Relaxed surfaces of CaNi4O6 (Cmcm)

Miller indices refer to the conventional cell with roughly a = 3.0 Å, b = 9.8 Å, c = 15.1 Å. A slab's termination, or an adsorbate's site, needn't be the most stable one. Unless it was free, the lattice is the bulk crystal's, which may come from another functional.

A (111) slab with H2O added as an adsorbate (12 Ca, 2 H, 48 Ni and 73 O atoms, net moment 5.7 μB), relaxed in r2SCAN with the first 79 atoms held:
135
Lattice="10.085 0 0 0.8815 15.1651 0 0 0 24.0033" pbc="T T F"
O 5.813 5.449 6.345
O 0.517 5.657 6.349
O 8.644 3.605 6.618
O 3.687 3.941 6.632
O 9.835 0.065 6.939
Ni 9.108 1.862 6.94
Ni 3.834 2.218 7.032
Ni 1.502 7.026 7.019
Ni 6.693 6.963 6.958
Ni 9.139 5.203 7.361
Ni 4.329 5.539 7.36
O 4.92 12.701 7.38
Ca 6.541 3.588 7.513
O 9.873 12.721 7.476
Ca 1.551 3.894 7.568
O 7.376 8.687 7.555
Ni 4.117 14.306 7.603
Ni 9.236 14.379 7.634
O 2.609 0.981 7.662
O 2.403 8.665 7.706
O 7.528 0.926 7.766
O 5.084 7.312 8.049
Ca 3.579 11.017 7.99
Ca 8.516 10.992 7.967
O 2.668 6.063 8.349
O 10.207 7.545 8.283
O 5.092 1.921 8.447
O 7.712 6.014 8.426
Ni 0.789 0.301 8.494
Ni 5.925 0.283 8.514
O 2.45 13.723 8.524
O 7.634 13.758 8.518
O 10.148 1.991 8.586
Ni 5.889 9.075 8.61
Ni 0.875 9.201 8.696
O 6.498 10.809 8.896
O 1.524 10.883 8.885
Ni 3.366 7.735 9.036
Ni 8.391 7.84 9.041
O 4.972 4.736 9.063
O 10.06 4.832 9.059
Ni 5.804 12.646 9.113
Ni 0.749 12.652 9.132
O 5.244 14.704 9.302
Ni 3.352 1.458 9.532
O 7.642 3.249 9.499
O 2.658 3.31 9.504
Ni 8.4 1.498 9.601
Ni 5.899 6.329 9.634
O 4.237 9.295 9.577
O 9.337 9.473 9.607
O 10.095 14.669 9.579
Ni 0.786 6.42 9.675
Ni 3.372 4.918 10.094
Ni 8.361 4.897 10.121
O 4.103 12.15 10.076
O 6.669 8.085 10.234
O 9.16 12.197 10.168
Ni 3.275 13.814 10.225
O 1.682 0.448 10.271
Ni 8.377 13.859 10.311
O 1.565 8.078 10.433
O 6.751 0.468 10.471
Ca 5.696 3.029 10.557
Ca 0.664 3.081 10.555
O 4.078 6.725 10.564
O 9.286 6.835 10.94
Ca 2.616 10.479 10.948
Ca 7.668 10.531 10.946
O 6.614 13.092 11.032
O 1.715 5.482 11.071
O 1.598 13.112 11.232
Ni 5.869 14.867 11.193
O 4.205 1.363 11.336
O 6.695 5.475 11.269
Ni 0.886 14.911 11.278
O 9.262 1.41 11.427
Ni 9.992 8.642 11.409
Ni 5.004 8.663 11.383
Ni 2.496 7.137 11.828
O 4.025 4.082 11.888
O 9.126 4.263 11.922
Ni 7.463 7.229 11.868
Ni 4.964 12.057 11.917
O 4.153 14.062 11.919
O 0.627 10.246 12.016
O 5.72 10.31 11.996
Ni 10.011 12.096 11.978
O 9.014 14.018 12.211
Ni 2.536 0.912 12.371
Ni 7.557 0.916 12.385
O 8.396 8.821 12.433
Ni 4.972 5.715 12.452
Ni 9.997 5.819 12.469
O 3.312 8.718 12.455
O 1.759 2.675 12.615
O 6.86 2.749 12.598
Ni 2.406 4.353 12.803
Ni 7.47 4.478 12.889
O 3.229 11.597 12.884
O 8.284 11.635 13.041
Ni 2.503 13.286 12.982
Ni 7.435 13.269 12.989
O 1.711 15.018 12.974
O 6.613 14.958 12.984
O 5.662 7.539 13.056
O 3.159 6.008 13.215
O 0.606 7.479 13.173
Ca 4.846 2.575 13.534
Ca 9.788 2.553 13.508
O 8.279 6.243 13.459
O 5.833 12.617 13.744
O 0.876 4.881 13.796
O 5.979 4.861 13.942
Ni 5.017 14.343 13.866
Ni 10.126 14.462 13.914
O 3.505 0.841 14.026
Ca 1.715 9.573 13.967
Ca 6.832 9.976 13.985
O 10.765 12.628 13.976
O 8.428 0.893 14.126
Ni 9.013 7.995 14.143
Ni 4.242 8.337 14.157
Ni 1.789 6.508 14.491
Ni 6.653 6.582 14.539
Ni 9.524 11.309 14.457
O 3.523 13.53 14.544
Ni 4.137 11.671 14.611
O 9.629 9.591 14.866
O 4.758 9.93 14.854
O 2.793 7.855 15.184
O 7.53 8.093 15.157
H 1.69 12.068 15.16
O 2.248 11.335 15.581
H 2.21 11.401 16.539

A (111) slab with H2O added as an adsorbate (12 Ca, 2 H, 48 Ni and 73 O atoms, net moment 3.7 μB), relaxed in r2SCAN with the first 79 atoms held:
135
Lattice="10.085 0 0 0.8815 15.1651 0 0 0 24.0033" pbc="T T F"
O 5.813 5.449 6.345
O 0.517 5.657 6.349
O 8.644 3.605 6.618
O 3.687 3.941 6.632
O 9.835 0.065 6.939
Ni 9.108 1.862 6.94
Ni 3.834 2.218 7.032
Ni 1.502 7.026 7.019
Ni 6.693 6.963 6.958
Ni 9.139 5.203 7.361
Ni 4.329 5.539 7.36
O 4.92 12.701 7.38
Ca 6.541 3.588 7.513
O 9.873 12.721 7.476
Ca 1.551 3.894 7.568
O 7.376 8.687 7.555
Ni 4.117 14.306 7.603
Ni 9.236 14.379 7.634
O 2.609 0.981 7.662
O 2.403 8.665 7.706
O 7.528 0.926 7.766
O 5.084 7.312 8.049
Ca 3.579 11.017 7.99
Ca 8.516 10.992 7.967
O 2.668 6.063 8.349
O 10.207 7.545 8.283
O 5.092 1.921 8.447
O 7.712 6.014 8.426
Ni 0.789 0.301 8.494
Ni 5.925 0.283 8.514
O 2.45 13.723 8.524
O 7.634 13.758 8.518
O 10.148 1.991 8.586
Ni 5.889 9.075 8.61
Ni 0.875 9.201 8.696
O 6.498 10.809 8.896
O 1.524 10.883 8.885
Ni 3.366 7.735 9.036
Ni 8.391 7.84 9.041
O 4.972 4.736 9.063
O 10.06 4.832 9.059
Ni 5.804 12.646 9.113
Ni 0.749 12.652 9.132
O 5.244 14.704 9.302
Ni 3.352 1.458 9.532
O 7.642 3.249 9.499
O 2.658 3.31 9.504
Ni 8.4 1.498 9.601
Ni 5.899 6.329 9.634
O 4.237 9.295 9.577
O 9.337 9.473 9.607
O 10.095 14.669 9.579
Ni 0.786 6.42 9.675
Ni 3.372 4.918 10.094
Ni 8.361 4.897 10.121
O 4.103 12.15 10.076
O 6.669 8.085 10.234
O 9.16 12.197 10.168
Ni 3.275 13.814 10.225
O 1.682 0.448 10.271
Ni 8.377 13.859 10.311
O 1.565 8.078 10.433
O 6.751 0.468 10.471
Ca 5.696 3.029 10.557
Ca 0.664 3.081 10.555
O 4.078 6.725 10.564
O 9.286 6.835 10.94
Ca 2.616 10.479 10.948
Ca 7.668 10.531 10.946
O 6.614 13.092 11.032
O 1.715 5.482 11.071
O 1.598 13.112 11.232
Ni 5.869 14.867 11.193
O 4.205 1.363 11.336
O 6.695 5.475 11.269
Ni 0.886 14.911 11.278
O 9.262 1.41 11.427
Ni 9.992 8.642 11.409
Ni 5.004 8.663 11.383
Ni 2.485 7.135 11.819
O 4.021 4.085 11.898
O 9.122 4.27 11.927
Ni 7.464 7.236 11.868
Ni 4.987 12.072 11.925
O 4.146 14.05 11.933
O 0.63 10.25 12.005
O 5.716 10.313 11.985
Ni 10.01 12.1 11.971
O 9.045 14.044 12.175
Ni 2.529 0.893 12.373
Ni 7.563 0.92 12.391
O 3.285 8.716 12.428
O 8.388 8.832 12.433
Ni 4.969 5.717 12.457
Ni 9.985 5.83 12.476
O 1.762 2.67 12.626
O 6.859 2.756 12.615
Ni 2.399 4.359 12.807
Ni 7.465 4.493 12.9
O 5.644 7.552 13.046
O 3.263 11.567 12.968
O 8.288 11.629 13.044
Ni 2.476 13.259 13
Ni 7.458 13.285 12.972
O 1.711 14.994 12.982
O 6.6 14.974 12.982
O 3.149 6.027 13.22
O 0.592 7.499 13.174
Ca 4.823 2.514 13.51
Ca 9.781 2.552 13.506
O 8.267 6.258 13.463
O 5.901 12.613 13.707
O 0.865 4.887 13.798
O 10.753 12.583 13.846
Ni 5.025 14.296 13.863
Ni 10.125 14.424 13.902
O 3.48 0.788 14.046
O 5.983 4.891 13.951
Ca 1.729 9.649 13.952
Ca 6.739 10.063 13.977
O 8.447 0.866 14.129
Ni 9.006 8.053 14.145
Ni 4.175 8.302 14.12
Ni 1.755 6.516 14.491
Ni 6.649 6.632 14.529
Ni 9.532 11.34 14.469
Ni 4.006 11.675 14.638
O 3.515 13.445 14.567
O 4.554 9.961 14.807
O 9.682 9.623 14.893
O 7.494 8.177 15.129
O 2.732 7.88 15.184
O 4.623 11.86 16.484
H 4.559 10.934 16.769
H 3.99 12.386 16.988

A (111) slab with NH3 added as an adsorbate (12 Ca, 3 H, 1 N, 48 Ni and 72 O atoms, net moment 4.6 μB), relaxed in r2SCAN with the first 79 atoms held:
136
Lattice="10.085 0 0 0.8815 15.1651 0 0 0 24.0033" pbc="T T F"
O 5.813 5.449 6.345
O 0.517 5.657 6.349
O 8.644 3.605 6.618
O 3.687 3.941 6.632
O 9.835 0.065 6.939
Ni 9.108 1.862 6.94
Ni 3.834 2.218 7.032
Ni 1.502 7.026 7.019
Ni 6.693 6.963 6.958
Ni 9.139 5.203 7.361
Ni 4.329 5.539 7.36
O 4.92 12.701 7.38
Ca 6.541 3.588 7.513
O 9.873 12.721 7.476
Ca 1.551 3.894 7.568
O 7.376 8.687 7.555
Ni 4.117 14.306 7.603
Ni 9.236 14.379 7.634
O 2.609 0.981 7.662
O 2.403 8.665 7.706
O 7.528 0.926 7.766
O 5.084 7.312 8.049
Ca 3.579 11.017 7.99
Ca 8.516 10.992 7.967
O 2.668 6.063 8.349
O 10.207 7.545 8.283
O 5.092 1.921 8.447
O 7.712 6.014 8.426
Ni 0.789 0.301 8.494
Ni 5.925 0.283 8.514
O 2.45 13.723 8.524
O 7.634 13.758 8.518
O 10.148 1.991 8.586
Ni 5.889 9.075 8.61
Ni 0.875 9.201 8.696
O 6.498 10.809 8.896
O 1.524 10.883 8.885
Ni 3.366 7.735 9.036
Ni 8.391 7.84 9.041
O 4.972 4.736 9.063
O 10.06 4.832 9.059
Ni 5.804 12.646 9.113
Ni 0.749 12.652 9.132
O 5.244 14.704 9.302
Ni 3.352 1.458 9.532
O 7.642 3.249 9.499
O 2.658 3.31 9.504
Ni 8.4 1.498 9.601
Ni 5.899 6.329 9.634
O 4.237 9.295 9.577
O 9.337 9.473 9.607
O 10.095 14.669 9.579
Ni 0.786 6.42 9.675
Ni 3.372 4.918 10.094
Ni 8.361 4.897 10.121
O 4.103 12.15 10.076
O 6.669 8.085 10.234
O 9.16 12.197 10.168
Ni 3.275 13.814 10.225
O 1.682 0.448 10.271
Ni 8.377 13.859 10.311
O 1.565 8.078 10.433
O 6.751 0.468 10.471
Ca 5.696 3.029 10.557
Ca 0.664 3.081 10.555
O 4.078 6.725 10.564
O 9.286 6.835 10.94
Ca 2.616 10.479 10.948
Ca 7.668 10.531 10.946
O 6.614 13.092 11.032
O 1.715 5.482 11.071
O 1.598 13.112 11.232
Ni 5.869 14.867 11.193
O 4.205 1.363 11.336
O 6.695 5.475 11.269
Ni 0.886 14.911 11.278
O 9.262 1.41 11.427
Ni 9.992 8.642 11.409
Ni 5.004 8.663 11.383
Ni 2.497 7.14 11.829
O 4.026 4.086 11.893
O 9.122 4.266 11.919
Ni 7.466 7.231 11.869
Ni 4.958 12.063 11.905
O 4.141 14.059 11.934
O 0.619 10.255 12.003
O 5.726 10.312 12.006
Ni 10.002 12.101 11.961
Ni 2.518 0.901 12.345
Ni 7.566 0.909 12.396
O 3.306 8.732 12.448
O 8.392 8.823 12.447
O 9.045 14.059 12.376
Ni 4.975 5.717 12.463
Ni 9.999 5.824 12.463
O 1.753 2.675 12.61
O 6.876 2.738 12.64
Ni 2.404 4.359 12.806
Ni 7.472 4.482 12.896
O 3.206 11.571 12.917
Ni 2.48 13.26 12.991
Ni 7.426 13.286 13.023
O 1.71 15.004 12.967
O 6.586 14.97 13.006
O 5.656 7.549 13.084
O 8.256 11.641 13.063
O 3.161 6.011 13.228
O 0.611 7.494 13.157
Ca 4.813 2.532 13.504
Ca 9.776 2.564 13.461
O 8.282 6.247 13.455
O 5.814 12.637 13.745
O 0.872 4.89 13.797
O 10.742 12.566 13.825
O 5.989 4.872 13.948
Ca 1.738 9.653 13.925
Ni 4.986 14.348 13.878
Ca 6.799 9.953 13.975
Ni 10.112 14.364 13.976
O 3.445 0.838 14.051
O 8.49 0.821 14.137
Ni 9.039 8.005 14.144
Ni 4.219 8.341 14.142
Ni 1.773 6.526 14.485
Ni 6.671 6.592 14.547
Ni 9.509 11.303 14.453
Ni 4.247 11.683 14.56
O 3.486 13.498 14.586
O 9.695 9.6 14.878
O 4.702 9.944 14.897
O 2.761 7.892 15.161
O 7.557 8.104 15.163
H 1.999 14.349 15.396
N 1.006 14.537 15.63
H 10.093 0.304 16.009
H 10.801 13.866 16.332

A (111) slab (12 Ca, 48 Ni and 72 O atoms, net moment 5.7 μB), relaxed in r2SCAN with the first 79 atoms held:
132
Lattice="10.085 0 0 0.8815 15.1651 0 0 0 24.0033" pbc="T T F"
O 5.813 5.449 6.345
O 0.517 5.657 6.349
O 8.644 3.605 6.618
O 3.687 3.941 6.632
O 9.835 0.065 6.939
Ni 9.108 1.862 6.94
Ni 3.834 2.218 7.032
Ni 1.502 7.026 7.019
Ni 6.693 6.963 6.958
Ni 9.139 5.203 7.361
Ni 4.329 5.539 7.36
O 4.92 12.701 7.38
Ca 6.541 3.588 7.513
O 9.873 12.721 7.476
Ca 1.551 3.894 7.568
O 7.376 8.687 7.555
Ni 4.117 14.306 7.603
Ni 9.236 14.379 7.634
O 2.609 0.981 7.662
O 2.403 8.665 7.706
O 7.528 0.926 7.766
O 5.084 7.312 8.049
Ca 3.579 11.017 7.99
Ca 8.516 10.992 7.967
O 2.668 6.063 8.349
O 10.207 7.545 8.283
O 5.092 1.921 8.447
O 7.712 6.014 8.426
Ni 0.789 0.301 8.494
Ni 5.925 0.283 8.514
O 2.45 13.723 8.524
O 7.634 13.758 8.518
O 10.148 1.991 8.586
Ni 5.889 9.075 8.61
Ni 0.875 9.201 8.696
O 6.498 10.809 8.896
O 1.524 10.883 8.885
Ni 3.366 7.735 9.036
Ni 8.391 7.84 9.041
O 4.972 4.736 9.063
O 10.06 4.832 9.059
Ni 5.804 12.646 9.113
Ni 0.749 12.652 9.132
O 5.244 14.704 9.302
Ni 3.352 1.458 9.532
O 7.642 3.249 9.499
O 2.658 3.31 9.504
Ni 8.4 1.498 9.601
Ni 5.899 6.329 9.634
O 4.237 9.295 9.577
O 9.337 9.473 9.607
O 10.095 14.669 9.579
Ni 0.786 6.42 9.675
Ni 3.372 4.918 10.094
Ni 8.361 4.897 10.121
O 4.103 12.15 10.076
O 6.669 8.085 10.234
O 9.16 12.197 10.168
Ni 3.275 13.814 10.225
O 1.682 0.448 10.271
Ni 8.377 13.859 10.311
O 1.565 8.078 10.433
O 6.751 0.468 10.471
Ca 5.696 3.029 10.557
Ca 0.664 3.081 10.555
O 4.078 6.725 10.564
O 9.286 6.835 10.94
Ca 2.616 10.479 10.948
Ca 7.668 10.531 10.946
O 6.614 13.092 11.032
O 1.715 5.482 11.071
O 1.598 13.112 11.232
Ni 5.869 14.867 11.193
O 4.205 1.363 11.336
O 6.695 5.475 11.269
Ni 0.886 14.911 11.278
O 9.262 1.41 11.427
Ni 9.992 8.642 11.409
Ni 5.004 8.663 11.383
Ni 2.494 7.141 11.827
O 4.025 4.087 11.894
O 9.127 4.265 11.927
Ni 7.465 7.232 11.869
Ni 4.964 12.063 11.902
O 4.152 14.058 11.924
O 0.62 10.251 11.999
O 5.721 10.312 12.004
Ni 10.012 12.102 11.972
O 9.003 14.018 12.2
Ni 2.531 0.909 12.372
Ni 7.56 0.914 12.391
O 3.303 8.731 12.445
O 8.391 8.825 12.44
Ni 4.972 5.721 12.461
Ni 9.996 5.827 12.468
O 1.755 2.679 12.618
O 6.864 2.751 12.61
Ni 2.401 4.362 12.805
Ni 7.473 4.485 12.894
O 3.219 11.57 12.917
Ni 2.491 13.26 13.009
Ni 7.438 13.276 12.989
O 1.709 15.002 12.979
O 6.612 14.966 12.984
O 5.651 7.549 13.078
O 8.271 11.638 13.058
O 3.156 6.015 13.222
O 0.608 7.498 13.155
Ca 9.785 2.541 13.513
Ca 4.843 2.576 13.537
O 8.278 6.249 13.455
O 5.835 12.635 13.736
O 0.874 4.897 13.797
O 10.754 12.575 13.841
O 5.985 4.874 13.948
Ca 1.725 9.668 13.936
Ni 5.01 14.348 13.869
Ni 10.129 14.415 13.901
O 3.493 0.841 14.029
Ca 6.819 9.972 13.99
O 8.446 0.856 14.123
Ni 9.032 8.021 14.145
Ni 4.222 8.361 14.141
Ni 1.774 6.536 14.483
Ni 6.668 6.597 14.546
Ni 9.527 11.342 14.473
Ni 4.256 11.7 14.564
O 3.528 13.496 14.565
O 9.673 9.619 14.872
O 4.718 9.958 14.888
O 2.759 7.905 15.153
O 7.548 8.11 15.159

A (001) slab (4 Ca, 16 Ni and 24 O atoms), relaxed in r2SCAN with the first 16 atoms held:
44
Lattice="2.9816 0 0 0 9.6342 0 0 0 28.4313" pbc="T T F"
Ni 0 3.5 11.847
Ni 1.491 8.318 11.847
O 1.491 2.181 12.345
O 0 6.998 12.345
Ni 0 0.877 13.212
Ni 1.491 5.694 13.212
O 0 4.385 13.474
O 1.491 9.202 13.474
O 0 1.609 14.958
Ca 1.491 3.312 14.958
O 1.491 6.426 14.958
Ca 0 8.13 14.958
O 0 4.385 16.441
O 1.491 9.202 16.441
Ni 0 0.877 16.704
Ni 1.491 5.694 16.704
O 1.491 3.219 7.494
O 0 8.036 7.494
Ca 0 1.633 7.726
Ca 1.491 6.45 7.726
O 1.491 0.4 8.916
O 0 5.217 8.916
Ni 1.491 3.915 9.24
Ni 0 8.732 9.24
O 0 2.665 10.104
O 1.491 7.482 10.104
Ni 1.491 1.3 10.606
Ni 0 6.117 10.606
O 1.491 4.773 11.234
O 0 9.59 11.234
O 1.491 2.203 17.55
O 0 7.02 17.55
Ni 0 3.486 18.041
Ni 1.491 8.303 18.041
O 1.491 4.795 18.637
O 0 9.612 18.637
Ni 1.491 1.261 19.374
Ni 0 6.078 19.374
O 0 2.736 19.798
O 1.491 7.553 19.798
Ni 1.491 3.889 20.485
Ni 0 8.706 20.485
O 1.491 0.135 20.957
O 0 4.952 20.957

A (001) slab (4 Ca, 16 Ni and 24 O atoms), relaxed in r2SCAN with the first 18 atoms held:
44
Lattice="2.9816 0 0 0 9.6342 0 0 0 29.0486" pbc="T T F"
O 0 1.609 12.345
Ca 1.491 3.312 12.345
O 1.491 6.426 12.345
Ca 0 8.13 12.345
O 0 4.385 13.829
O 1.491 9.202 13.829
Ni 0 0.877 14.091
Ni 1.491 5.694 14.091
O 1.491 2.181 14.958
O 0 6.998 14.958
Ni 0 3.5 15.456
Ni 1.491 8.318 15.456
O 0 0 16.069
O 1.491 4.817 16.069
Ni 1.491 1.317 16.682
Ni 0 6.134 16.682
O 0 2.636 17.18
O 1.491 7.453 17.18
O 0 2.595 7.769
O 1.491 7.412 7.769
Ni 1.491 1.464 8.164
Ni 0 6.281 8.164
O 0 0.189 8.823
O 1.491 5.006 8.823
Ni 0 3.587 9.316
Ni 1.491 8.404 9.316
O 1.491 2.342 10.005
O 0 7.159 10.005
Ni 0 0.951 10.626
Ni 1.491 5.768 10.626
O 0 4.53 10.92
O 1.491 9.347 10.92
Ni 1.491 3.941 18.027
Ni 0 8.758 18.027
O 1.491 0.436 18.322
O 0 5.253 18.322
Ca 0 1.553 19.745
Ca 1.491 6.37 19.745
O 1.491 3.199 19.837
O 0 8.016 19.837
Ni 1.491 4.211 21.329
Ni 0 9.028 21.329
O 1.491 0.481 21.389
O 0 5.298 21.389

A (011) slab (8 Ca, 32 Ni and 48 O atoms, net moment 5.3 μB), relaxed in r2SCAN:
88
Lattice="2.9816 0 0 0 17.7393 0 0 0 32.0234" pbc="T T F"
O 1.491 6.399 7.589
Ni 0 7.465 8.131
O 0 16.483 8.435
O 1.491 8.597 8.73
Ni 0 14.672 8.743
Ni 1.491 5.287 9.095
O 0 12.767 9.102
O 1.491 1.212 9.321
Ca 0 10.299 9.39
Ni 1.491 17.22 9.381
O 0 6.405 9.901
O 1.491 14.831 10.081
Ni 1.491 12.934 10.383
Ca 0 2.252 10.632
O 1.491 4.116 10.56
Ni 1.491 7.619 10.661
O 1.491 11.138 10.718
O 0 17.209 11.229
O 0 8.761 11.478
Ni 0 15.247 11.504
Ni 0 5.069 11.627
O 0 13.305 11.602
O 1.491 6.431 12.308
Ni 1.491 10.013 12.275
O 1.491 1.588 12.365
Ni 1.491 17.494 12.539
O 1.491 15.62 12.886
Ni 0 7.586 13.147
O 0 3.952 13.174
O 0 10.958 13.225
Ca 1.491 12.754 13.355
Ni 0 2.102 13.593
O 0 0.003 14.014
O 1.491 8.881 14.06
Ni 0 15.613 14.403
Ca 1.491 4.901 14.621
O 0 13.752 14.715
O 0 6.689 14.829
Ni 0 10.066 14.8
O 1.491 2.111 15.196
Ni 1.491 0.206 15.453
O 1.491 11.238 15.587
Ni 1.491 7.629 15.735
O 1.491 16.118 15.653
Ni 0 12.727 16.289
O 0 4.238 16.371
O 0 9.117 16.436
Ni 0 2.41 16.571
O 0 0.506 16.827
Ni 1.491 10.289 17.224
O 1.491 13.666 17.195
O 1.491 6.603 17.308
Ca 0 15.455 17.403
Ni 1.491 4.743 17.621
O 1.491 2.613 18.01
O 0 11.474 17.963
Ni 1.491 0.514 18.43
Ca 0 7.601 18.669
O 1.491 9.398 18.799
O 1.491 16.403 18.849
Ni 1.491 12.769 18.876
O 0 4.735 19.138
Ni 0 2.861 19.485
O 0 1.028 19.659
Ni 0 10.343 19.749
O 0 13.924 19.715
O 1.491 7.05 20.422
Ni 1.491 15.287 20.397
Ni 1.491 5.109 20.52
O 1.491 11.595 20.546
O 1.491 3.146 20.794
O 0 9.217 21.306
Ca 1.491 0.364 21.392
Ni 0 12.737 21.363
O 0 16.24 21.464
Ni 0 7.422 21.641
O 0 5.525 21.943
O 1.491 13.951 22.123
Ni 0 3.135 22.642
Ca 1.491 10.056 22.633
O 0 1.404 22.703
O 1.491 7.589 22.921
Ni 0 15.068 22.929
Ni 1.491 5.684 23.281
O 0 11.758 23.294
O 1.491 3.872 23.589
Ni 1.491 12.891 23.892
O 0 13.957 24.435

A (001) slab (8 Ca, 32 Ni and 48 O atoms, net moment 1.8 μB), relaxed in r2SCAN:
88
Lattice="5.9632 0 0 0 9.6342 0 0 0 29.9152" pbc="T T F"
O 1.263 3.52 7.462
Ca 1.246 5.964 7.534
O 0.208 7.968 7.507
Ca 0.217 1.563 7.808
O 1.545 0.284 8.92
O 4.545 0.396 8.913
O 5.885 5.145 9.011
O 2.902 5.282 8.976
Ni 0.005 8.638 9.146
Ni 1.499 3.885 9.255
Ni 4.394 4.037 9.425
Ni 3.044 8.81 9.388
O 5.844 2.575 9.991
O 2.947 2.75 10.126
O 1.597 7.446 10.131
O 4.516 7.567 10.142
Ni 1.51 1.293 10.585
Ni 4.496 1.311 10.556
Ni 5.947 6.14 10.628
Ni 2.938 6.159 10.613
O 3.189 0.059 11.221
O 1.427 4.811 11.252
O 4.264 4.89 11.266
O 0.134 9.56 11.259
Ni 0.019 3.473 11.859
Ni 2.959 3.52 11.863
Ni 1.485 8.296 11.855
Ni 4.509 8.347 11.859
O 4.52 2.136 12.295
O 2.895 7.037 12.325
O 1.586 2.211 12.383
O 5.873 7.044 12.422
Ni 0.015 0.884 13.196
Ni 2.999 0.896 13.196
Ni 1.474 5.687 13.217
Ni 4.479 5.699 13.232
O 2.98 4.384 13.48
O 5.947 4.409 13.522
O 1.516 9.207 13.458
O 4.484 9.208 13.477
Ca 1.495 3.311 14.928
Ca 0.004 8.141 14.929
O 0.014 1.598 14.953
O 2.996 1.598 14.963
Ca 4.476 3.311 14.987
O 1.483 6.443 14.951
O 4.465 6.443 14.965
Ca 2.985 8.141 14.986
O 2.966 4.409 16.393
O 5.961 4.384 16.436
O 1.503 9.208 16.438
O 4.498 9.207 16.458
Ni 0.018 0.896 16.719
Ni 2.997 0.884 16.719
Ni 1.498 5.699 16.683
Ni 4.456 5.687 16.699
O 4.567 2.211 17.533
O 2.891 7.044 17.494
O 1.539 2.136 17.62
O 5.876 7.037 17.59
Ni 3.001 3.473 18.056
Ni 5.94 3.52 18.052
Ni 1.527 8.347 18.056
Ni 4.467 8.296 18.06
O 1.282 4.89 18.649
O 0.207 0.059 18.695
O 4.408 4.811 18.663
O 3.116 9.56 18.656
Ni 4.492 1.293 19.33
Ni 2.966 6.14 19.287
Ni 5.92 6.159 19.302
Ni 1.515 1.311 19.36
O 5.928 2.75 19.79
O 4.579 7.446 19.784
O 1.534 7.567 19.773
O 2.862 2.575 19.924
Ni 1.412 4.037 20.491
Ni 0.062 8.81 20.528
Ni 4.481 3.885 20.661
Ni 2.987 8.638 20.769
O 2.903 5.145 20.904
O 5.884 5.282 20.939
O 4.526 0.284 20.996
O 1.563 0.396 21.002
Ca 3.198 1.563 22.107
Ca 4.228 5.964 22.381
O 3.19 7.968 22.408
O 4.244 3.52 22.453
